Relaxed structures from a DFT study of Zr on W's site at the 1/2⟨111⟩ screw dislocation in W (Im-3m)

They can include metastable forms and reference structures, such as a clean host or a free molecule. Learned potentials proposed many of the starting structures, and made any amorphous part.

The defect in the dipole's cell (W692Zr), relaxed in PBEsol with the first 510 atoms held:
693
Lattice="27.0911 -24.573 1.3645 27.0911 24.573 -1.3645 0 0 8.1959" pbc="T T T"
W 27.739 21.22 -1.048
W 14.846 12.286 -0.56
W 38.057 12.286 -0.622
W 18.725 10.058 -0.394
W 18.725 14.513 -0.394
W 34.188 14.516 -0.444
W 18.73 5.598 -0.292
W 22.596 7.825 -0.271
W 30.321 7.82 -0.297
W 26.46 10.053 -0.285
W 22.595 12.285 -0.315
W 30.324 12.285 -0.341
W 26.46 14.517 -0.285
W 22.596 16.746 -0.27
W 30.321 16.75 -0.297
W 26.457 5.587 -0.202
W 26.457 18.983 -0.201
W 30.312 21.222 -0.164
W 18.73 1.13 -0.056
W 9.648 3.382 -0.082
W 22.593 3.359 -0.137
W 26.447 1.117 -0.048
W 26.448 23.455 -0.047
W 9.663 7.834 0.073
W 18.719 -3.354 0.215
W 14.889 -1.138 0.218
W 13.558 5.616 0.33
W 13.552 10.061 0.293
W 4.501 -1.111 0.377
W 50.966 -1.122 0.412
W 36.767 14.515 0.355
W 14.84 -5.6 0.491
W 8.349 1.134 0.536
W 17.436 7.83 0.506
W 17.432 12.285 0.46
W 32.9 12.285 0.502
W 32.897 16.749 0.546
W 38.052 -10.062 0.614
W 4.494 3.365 0.618
W 21.306 10.056 0.584
W 29.036 10.053 0.603
W 25.172 12.285 0.616
W 21.306 14.514 0.584
W 29.035 14.518 0.603
W 13.577 1.143 0.677
W 17.444 3.369 0.681
W 21.307 5.595 0.679
W 29.031 5.586 0.688
W 25.172 7.822 0.658
W 25.172 16.748 0.659
W 21.307 18.976 0.68
W 29.031 18.985 0.689
W 10.966 -7.831 0.756
W 10.956 -3.378 0.835
W 25.167 3.355 0.781
W 25.166 21.217 0.783
W 21.302 1.125 0.865
W 8.365 5.604 0.854
W 7.092 -5.594 1.009
W 29.011 -3.359 1.044
W 17.446 -1.116 1.026
W 25.157 -1.118 0.955
W 25.147 -18.984 1.107
W 25.147 -5.588 1.108
W 21.292 -3.351 1.072
W 12.257 3.415 1.137
W 12.257 7.837 1.137
W 32.874 -18.973 1.198
W 21.283 -16.751 1.203
W 29.008 -16.746 1.177
W 25.144 -14.517 1.191
W 21.28 -12.286 1.248
W 29.009 -12.286 1.222
W 25.144 -10.054 1.192
W 21.283 -7.821 1.204
W 29.009 -7.825 1.177
W 49.684 -3.36 1.23
W 7.067 -1.116 1.246
W 32.879 -14.514 1.3
W 32.879 -10.059 1.301
W 17.422 -5.593 1.263
W 16.141 10.059 1.327
W 35.477 12.286 1.317
W 16.141 14.512 1.328
W 17.416 -10.056 1.35
W 13.556 -3.378 1.437
W 3.211 1.126 1.408
W 16.149 5.603 1.419
W 35.476 16.746 1.351
W 13.547 -12.287 1.528
W 36.758 -12.287 1.467
W 13.547 -7.831 1.515
W 20.017 7.828 1.501
W 23.884 10.054 1.53
W 31.611 10.053 1.461
W 20.015 12.285 1.454
W 27.748 12.285 1.518
W 23.884 14.516 1.531
W 31.611 14.518 1.461
W 20.017 16.743 1.502
W 10.935 1.141 1.594
W 7.069 3.37 1.591
W 23.882 5.591 1.617
W 27.747 7.82 1.56
W 27.747 16.75 1.561
W 23.882 18.98 1.618
W 31.605 18.983 1.552
W 40.643 -10.062 1.658
W 16.163 1.133 1.737
W 20.019 3.365 1.655
W 27.739 3.351 1.683
W 27.739 21.22 1.684
W 9.673 -5.6 1.781
W 23.876 1.121 1.778
W 27.728 -23.452 1.859
W 20.012 -1.111 1.896
W 27.729 -1.121 1.861
W 10.956 5.617 1.943
W 23.865 -21.221 1.955
W 27.721 -18.98 2.021
W 27.722 -5.591 2.021
W 23.865 -3.352 1.955
W 23.857 -16.751 2.078
W 31.587 -16.744 2.137
W 27.72 -14.516 2.108
W 23.856 -12.286 2.12
W 27.72 -10.055 2.108
W 23.857 -7.821 2.079
W 31.587 -7.828 2.138
W 19.999 -5.588 2.088
W 5.793 -3.355 2.058
W 16.145 -3.365 2.138
W 9.624 -1.138 2.056
W 38.057 12.286 2.11
W 19.993 -14.518 2.177
W 31.589 -12.286 2.185
W 19.993 -10.054 2.177
W 1.929 -1.114 2.218
W 14.85 7.834 2.201
W 14.846 12.286 2.172
W 35.463 -14.513 2.311
W 16.127 -12.286 2.321
W 35.463 -10.06 2.311
W 16.128 -7.826 2.288
W 5.783 1.13 2.329
W 52.247 1.117 2.321
W 18.725 10.058 2.338
W 18.725 14.513 2.338
W 34.188 14.516 2.288
W 14.865 3.382 2.354
W 18.73 5.598 2.44
W 30.321 7.82 2.435
W 26.46 10.053 2.447
W 22.595 12.285 2.417
W 30.324 12.285 2.391
W 26.46 14.517 2.447
W 30.321 16.75 2.435
W 39.348 -12.287 2.501
W 12.256 -10.059 2.502
W 12.257 -5.603 2.502
W 12.258 -1.144 2.499
W 26.457 5.587 2.53
W 22.596 7.825 2.461
W 22.596 16.746 2.462
W 26.457 18.983 2.531
W 9.648 3.382 2.65
W 22.593 3.359 2.595
W 30.312 21.222 2.568
W 18.73 1.13 2.676
W 26.447 1.117 2.684
W 26.448 23.455 2.685
W 22.584 -1.114 2.787
W 9.663 7.834 2.805
W 26.437 -21.217 2.856
W 8.368 -3.366 2.867
W 18.719 -3.354 2.947
W 26.438 -3.355 2.857
W 22.573 -18.986 2.95
W 30.297 -18.976 2.959
W 26.432 -16.749 2.979
W 22.568 -14.518 3.035
W 26.432 -12.285 3.023
W 22.568 -10.053 3.035
W 26.432 -7.823 2.98
W 22.573 -5.587 2.95
W 30.297 -5.596 2.959
W 14.889 -1.138 2.95
W 13.552 10.061 3.025
W 34.168 -16.743 3.132
W 30.298 -14.515 3.054
W 18.704 -12.286 3.137
W 30.298 -10.057 3.055
W 18.707 -7.823 3.093
W 4.501 -1.111 3.109
W 50.966 -1.122 3.144
W 13.558 5.616 3.062
W 36.767 14.515 3.087
W 34.172 -12.286 3.178
W 14.84 -5.6 3.223
W 17.436 7.83 3.238
W 17.432 12.285 3.192
W 32.9 12.285 3.234
W 38.052 -14.512 3.345
W 14.837 -10.058 3.283
W 38.052 -10.062 3.346
W 8.349 1.134 3.268
W 21.306 10.056 3.316
W 29.036 10.053 3.335
W 25.172 12.285 3.348
W 21.306 14.514 3.316
W 29.035 14.518 3.335
W 32.897 16.749 3.278
W 13.577 1.143 3.409
W 4.494 3.365 3.35
W 17.444 3.369 3.413
W 21.307 5.595 3.411
W 29.031 5.586 3.42
W 25.172 7.822 3.39
W 25.172 16.748 3.391
W 21.307 18.976 3.412
W 29.031 18.985 3.421
W 10.966 -7.831 3.488
W 25.167 3.355 3.513
W 25.166 21.217 3.515
W 10.956 -3.378 3.567
W 21.302 1.125 3.597
W 8.365 5.604 3.586
W 7.092 -5.594 3.741
W 25.157 -1.118 3.687
W 29.011 -21.213 3.774
W 25.147 -18.984 3.839
W 25.147 -5.588 3.84
W 21.292 -3.351 3.804
W 29.011 -3.359 3.776
W 17.446 -1.116 3.758
W 32.874 -18.973 3.93
W 21.283 -16.751 3.935
W 29.008 -16.746 3.909
W 25.144 -14.517 3.923
W 25.144 -10.054 3.924
W 21.283 -7.821 3.936
W 29.009 -7.825 3.909
W 12.257 3.415 3.869
W 12.257 7.837 3.869
W 32.879 -14.514 4.032
W 21.28 -12.286 3.98
W 29.009 -12.286 3.954
W 32.879 -10.059 4.033
W 17.422 -5.593 3.995
W 49.684 -3.36 3.962
W 7.067 -1.116 3.978
W 35.477 12.286 4.049
W 17.416 -10.056 4.082
W 3.211 1.126 4.14
W 16.141 10.059 4.059
W 16.141 14.512 4.06
W 35.476 16.746 4.083
W 36.758 -12.287 4.199
W 13.547 -7.831 4.247
W 13.556 -3.378 4.169
W 16.149 5.603 4.151
W 20.017 7.828 4.233
W 31.611 10.053 4.193
W 20.015 12.285 4.186
W 31.611 14.518 4.193
W 20.017 16.743 4.234
W 13.547 -12.287 4.26
W 10.935 1.141 4.326
W 7.069 3.37 4.323
W 23.882 5.591 4.349
W 27.747 7.82 4.292
W 23.884 10.054 4.262
W 27.748 12.285 4.25
W 23.884 14.516 4.263
W 27.747 16.75 4.293
W 31.605 18.983 4.283
W 40.643 -10.062 4.39
W 20.019 3.365 4.387
W 27.739 3.351 4.415
W 23.882 18.98 4.35
W 27.739 21.22 4.416
W 9.673 -5.6 4.513
W 16.163 1.133 4.469
W 23.876 1.121 4.51
W 27.728 -23.452 4.591
W 20.012 -1.111 4.628
W 27.729 -1.121 4.593
W 23.865 -21.221 4.687
W 23.865 -3.352 4.687
W 10.956 5.617 4.675
W 27.721 -18.98 4.753
W 23.857 -16.751 4.81
W 27.72 -14.516 4.84
W 27.72 -10.055 4.84
W 23.857 -7.821 4.811
W 19.999 -5.588 4.82
W 27.722 -5.591 4.753
W 5.793 -3.355 4.79
W 9.624 -1.138 4.788
W 38.057 12.286 4.842
W 31.587 -16.744 4.869
W 19.993 -14.518 4.909
W 23.856 -12.286 4.852
W 31.589 -12.286 4.917
W 19.993 -10.054 4.909
W 31.587 -7.828 4.87
W 16.145 -3.365 4.87
W 14.85 7.834 4.933
W 14.846 12.286 4.904
W 35.463 -14.513 5.043
W 35.463 -10.06 5.043
W 16.128 -7.827 5.02
W 1.929 -1.114 4.95
W 34.188 14.516 5.02
W 16.127 -12.286 5.053
W 5.783 1.13 5.061
W 52.247 1.117 5.053
W 14.865 3.382 5.086
W 18.725 10.058 5.07
W 22.595 12.285 5.149
W 30.324 12.285 5.123
W 18.725 14.513 5.07
W 39.348 -12.287 5.233
W 12.256 -10.059 5.234
W 12.257 -5.603 5.234
W 12.258 -1.144 5.231
W 18.73 5.598 5.172
W 22.596 7.825 5.193
W 30.321 7.82 5.167
W 26.46 10.053 5.179
W 26.46 14.517 5.179
W 22.596 16.746 5.194
W 30.321 16.75 5.167
W 22.593 3.359 5.327
W 26.457 5.587 5.262
W 26.457 18.983 5.263
W 30.312 21.222 5.3
W 18.73 1.13 5.408
W 26.447 1.117 5.416
W 9.648 3.382 5.382
W 26.448 23.455 5.417
W 22.584 -1.114 5.519
W 9.663 7.834 5.537
W 26.437 -21.217 5.588
W 8.368 -3.366 5.599
W 26.438 -3.355 5.589
W 22.573 -18.986 5.682
W 30.297 -18.976 5.691
W 26.432 -16.749 5.711
W 26.432 -7.823 5.712
W 22.573 -5.587 5.682
W 30.297 -5.596 5.691
W 18.719 -3.354 5.679
W 14.889 -1.138 5.682
W 22.568 -14.518 5.767
W 30.298 -14.515 5.786
W 26.432 -12.285 5.755
W 22.568 -10.053 5.767
W 30.298 -10.057 5.786
W 18.707 -7.823 5.825
W 4.501 -1.111 5.841
W 13.558 5.616 5.794
W 13.552 10.061 5.757
W 36.767 14.515 5.819
W 34.168 -16.743 5.864
W 18.704 -12.286 5.869
W 34.172 -12.286 5.91
W 50.966 -1.122 5.876
W 17.432 12.285 5.924
W 14.837 -10.058 6.015
W 14.84 -5.6 5.955
W 8.349 1.134 6
W 17.436 7.83 5.97
W 21.306 10.056 6.048
W 32.9 12.285 5.966
W 21.306 14.514 6.048
W 32.897 16.749 6.01
W 38.052 -14.512 6.077
W 38.052 -10.062 6.078
W 13.577 1.143 6.141
W 4.494 3.365 6.082
W 17.444 3.369 6.145
W 21.307 5.595 6.143
W 25.172 7.822 6.122
W 29.036 10.053 6.067
W 25.172 12.285 6.08
W 29.035 14.518 6.067
W 25.172 16.748 6.123
W 21.307 18.976 6.144
W 10.966 -7.831 6.22
W 25.167 3.355 6.245
W 29.031 5.586 6.152
W 29.031 18.985 6.153
W 25.166 21.217 6.247
W 10.956 -3.378 6.299
W 21.302 1.125 6.329
W 8.365 5.604 6.318
W 25.157 -1.118 6.419
W 29.011 -21.213 6.506
W 7.092 -5.594 6.473
W 21.292 -3.351 6.536
W 29.011 -3.359 6.508
W 17.446 -1.116 6.49
W 25.147 -18.984 6.571
W 29.008 -16.746 6.641
W 29.009 -7.825 6.641
W 25.147 -5.588 6.572
W 12.257 3.415 6.601
W 12.257 7.837 6.601
W 32.874 -18.973 6.662
W 21.283 -16.751 6.667
W 25.144 -14.517 6.655
W 21.28 -12.286 6.712
W 29.009 -12.286 6.686
W 25.144 -10.054 6.655
W 21.283 -7.821 6.668
W 17.422 -5.593 6.727
W 49.684 -3.36 6.693
W 7.067 -1.116 6.71
W 32.879 -14.514 6.764
W 17.416 -10.056 6.814
W 32.879 -10.059 6.765
W 16.141 10.059 6.791
W 35.477 12.286 6.781
W 16.141 14.512 6.792
W 35.476 16.746 6.815
W 36.758 -12.287 6.931
W 13.556 -3.378 6.901
W 3.211 1.126 6.872
W 16.149 5.603 6.883
W 31.611 10.053 6.925
W 20.015 12.285 6.918
W 31.611 14.518 6.926
W 13.547 -12.287 6.992
W 13.547 -7.831 6.979
W 20.017 7.828 6.965
W 27.747 7.82 7.024
W 23.884 10.054 6.994
W 27.748 12.285 6.982
W 23.884 14.516 6.995
W 20.017 16.743 6.966
W 27.747 16.75 7.025
W 31.605 18.983 7.016
W 40.643 -10.062 7.122
W 10.935 1.141 7.058
W 7.069 3.37 7.055
W 20.019 3.365 7.119
W 27.739 3.351 7.147
W 23.882 5.591 7.081
W 23.882 18.98 7.082
W 9.673 -5.6 7.245
W 16.163 1.133 7.201
W 23.876 1.121 7.242
W 27.728 -23.452 7.323
W 27.729 -1.121 7.325
W 23.865 -21.221 7.419
W 23.865 -3.352 7.419
W 20.012 -1.111 7.36
W 10.956 5.617 7.407
W 27.721 -18.98 7.485
W 23.857 -16.751 7.542
W 23.857 -7.821 7.543
W 27.722 -5.591 7.485
W 5.793 -3.355 7.522
W 9.624 -1.138 7.52
W 31.587 -16.744 7.601
W 19.993 -14.518 7.641
W 27.72 -14.516 7.572
W 23.856 -12.286 7.584
W 31.589 -12.286 7.649
W 19.993 -10.054 7.641
W 27.72 -10.055 7.572
W 31.587 -7.828 7.602
W 19.999 -5.588 7.552
W 16.145 -3.365 7.602
W 1.929 -1.114 7.682
W 14.85 7.834 7.665
W 35.463 -14.513 7.775
W 16.127 -12.286 7.785
W 35.463 -10.06 7.775
W 16.128 -7.827 7.752
W 5.783 1.13 7.793
W 52.247 1.117 7.785
W 14.865 3.382 7.819
W 39.348 -12.287 7.966
W 12.256 -10.059 7.966
W 12.257 -5.603 7.966
W 12.258 -1.144 7.963
W 26.437 -21.217 8.32
W 8.368 -3.366 8.331
W 26.438 -3.355 8.321
W 22.584 -1.114 8.251
W 22.573 -18.986 8.414
W 30.297 -18.976 8.423
W 26.432 -16.749 8.443
W 26.432 -7.823 8.444
W 22.573 -5.587 8.414
W 30.297 -5.596 8.423
W 22.568 -14.518 8.499
W 30.298 -14.515 8.518
W 26.432 -12.285 8.487
W 22.568 -10.053 8.499
W 30.298 -10.057 8.519
W 34.168 -16.743 8.596
W 18.704 -12.286 8.601
W 34.172 -12.286 8.642
W 18.707 -7.823 8.557
W 14.837 -10.058 8.748
W 38.052 -14.512 8.809
W 29.011 -21.213 9.238
W 34.187 10.056 -0.443
W 30.31 3.351 -0.163
W 44.516 5.596 -0.105
W 40.671 3.403 0.054
W 34.155 -3.374 0.229
W 38.003 -1.186 0.232
W 40.639 7.835 0.151
W 47.112 -3.367 0.288
W 43.263 -1.142 0.358
W 36.761 5.608 0.413
W 36.766 10.06 0.356
W 47.105 1.11 0.528
W 32.896 7.824 0.547
W 38.044 -5.623 0.577
W 36.66 1.136 0.694
W 32.881 3.354 0.696
W 47.092 5.59 0.722
W 41.942 -7.837 0.834
W 43.249 3.373 0.767
W 29.018 1.113 0.854
W 43.22 7.828 0.922
W 41.963 -3.392 0.988
W 32.87 -1.133 0.969
W 45.823 -5.602 1.073
Zr 39.347 1.125 1.136
W 39.348 5.613 1.137
W 39.348 10.061 1.137
W 32.872 -5.6 1.2
W 36.732 -3.392 1.286
W 45.825 -1.133 1.305
W 17.417 -14.514 1.351
W 36.753 -7.837 1.439
W 49.677 1.114 1.42
W 35.476 7.828 1.353
W 35.447 3.373 1.507
W 42.036 1.136 1.58
W 45.815 3.355 1.578
W 31.604 5.589 1.553
W 40.651 -5.624 1.697
W 31.59 1.111 1.747
W 44.528 -7.832 1.871
W 35.432 -1.142 1.916
W 41.935 5.609 1.861
W 41.929 10.06 1.919
W 31.583 -3.366 1.986
W 44.54 -3.374 2.046
W 40.693 -1.184 2.042
W 38.057 7.835 2.124
W 35.453 -5.606 2.221
W 48.395 -1.128 2.23
W 38.025 3.403 2.22
W 34.187 10.057 2.289
W 44.542 1.114 2.385
W 48.385 3.351 2.437
W 34.18 5.595 2.38
W 39.347 -7.84 2.502
W 39.344 -3.431 2.502
W 34.148 1.113 2.625
W 30.311 3.35 2.569
W 44.516 5.595 2.628
W 43.243 -5.608 2.785
W 30.301 -1.126 2.776
W 40.647 3.391 2.805
W 40.639 7.836 2.883
W 34.157 -3.373 2.962
W 47.112 -3.367 3.021
W 38.026 -1.159 2.971
W 18.708 -16.748 3.092
W 34.167 -7.832 3.134
W 43.267 -1.144 3.102
W 36.764 5.603 3.147
W 36.766 10.06 3.087
W 38.044 -5.621 3.309
W 47.109 1.111 3.261
W 32.896 7.824 3.279
W 36.712 1.138 3.425
W 32.882 3.354 3.429
W 43.24 3.37 3.504
W 47.091 5.589 3.454
W 41.942 -7.837 3.567
W 29.019 1.113 3.586
W 41.962 -3.39 3.723
W 32.87 -1.132 3.702
W 43.221 7.83 3.655
W 45.823 -5.603 3.806
W 32.873 -5.6 3.932
W 39.319 1.151 3.941
W 39.35 5.618 3.873
W 39.348 10.061 3.87
W 36.737 -3.385 4.018
W 45.824 -1.131 4.036
W 17.417 -14.516 4.082
W 35.474 7.831 4.084
W 36.753 -7.836 4.171
W 49.676 1.114 4.152
W 35.453 3.365 4.24
W 41.974 1.137 4.304
W 45.813 3.353 4.309
W 31.604 5.588 4.285
W 40.649 -5.62 4.427
W 31.589 1.11 4.48
W 44.528 -7.833 4.603
W 35.436 -1.136 4.644
W 41.935 5.609 4.59
W 31.584 -3.365 4.718
W 41.929 10.061 4.65
W 44.54 -3.374 4.779
W 40.675 -1.153 4.763
W 38.041 3.397 4.938
W 38.056 7.836 4.854
W 35.454 -5.606 4.952
W 48.396 -1.128 4.962
W 34.187 10.057 5.021
W 44.538 1.115 5.118
W 34.181 5.595 5.11
W 39.348 -7.84 5.234
W 39.348 -3.42 5.234
W 48.385 3.351 5.169
W 30.31 3.351 5.301
W 34.158 1.115 5.353
W 44.515 5.596 5.361
W 43.241 -5.607 5.517
W 30.3 -1.127 5.508
W 40.655 3.397 5.531
W 40.64 7.836 5.617
W 34.156 -3.374 5.692
W 38.021 -1.154 5.706
W 18.709 -16.748 5.824
W 47.111 -3.366 5.752
W 43.26 -1.137 5.826
W 36.766 10.061 5.82
W 34.167 -7.833 5.866
W 36.76 5.608 5.881
W 38.046 -5.62 6.042
W 47.106 1.11 5.991
W 32.896 7.824 6.011
W 36.722 1.137 6.166
W 32.882 3.352 6.161
W 43.242 3.366 6.23
W 47.091 5.59 6.186
W 41.942 -7.837 6.298
W 29.019 1.113 6.318
W 32.871 -1.13 6.434
W 43.222 7.832 6.386
W 45.823 -5.602 6.537
W 41.958 -3.386 6.452
W 39.376 1.151 6.527
W 39.345 5.618 6.598
W 39.348 10.061 6.601
W 32.872 -5.601 6.664
W 36.733 -3.39 6.746
W 17.417 -14.515 6.814
W 45.825 -1.132 6.768
W 35.475 7.83 6.816
W 36.753 -7.836 6.902
W 49.676 1.114 6.884
W 41.984 1.138 7.045
W 35.456 3.37 6.966
W 45.814 3.355 7.042
W 31.605 5.588 7.017
W 40.651 -5.622 7.16
W 31.586 1.111 7.21
W 44.528 -7.833 7.334
W 41.931 5.603 7.323
W 31.583 -3.366 7.449
W 35.429 -1.143 7.369
W 41.93 10.06 7.383
W 44.538 -3.373 7.509
W 40.67 -1.157 7.499
W 38.056 7.836 7.588
W 35.452 -5.607 7.684
W 48.395 -1.127 7.694
W 38.049 3.391 7.665
W 44.547 1.113 7.846
W 34.18 5.594 7.843
W 48.384 3.351 7.901
W 39.348 -7.84 7.966
W 39.351 -3.431 7.966
W 34.154 1.113 8.086
W 43.242 -5.607 8.249
W 30.3 -1.126 8.241
W 18.709 -16.748 8.556
W 34.168 -7.832 8.598
